Relaxed structures from a DFT study of the gas-phase insertion GaF3 + SiF2 → Ga(SiF3)F2

They can include metastable forms and fragments. Learned potentials proposed many of the starting structures.

A free molecule (5 F, 1 Ga and 1 Si atoms, singlet), relaxed in ωB97X-D3(BJ):
7
pbc="F F F"
Ga 0.372 -1.131 0.566
F -0.738 -2.278 1.268
F 2.034 -1.648 0.676
F 0.738 2.055 -0.134
Si -0.3 0.907 -0.446
F -0.391 0.728 -2.014
F -1.715 1.366 0.084

The reactants' complex (5 F, 1 Ga and 1 Si atoms, singlet), relaxed in ωB97X-D3(BJ):
7
pbc="F F F"
Ga -1.036 0.138 0.176
F -2.401 -0.368 -0.757
F -1.121 1.018 1.66
F 0.264 -1.251 0.231
F 2.32 0.196 0.465
Si 1.644 -0.527 -0.801
F 0.33 0.795 -0.973
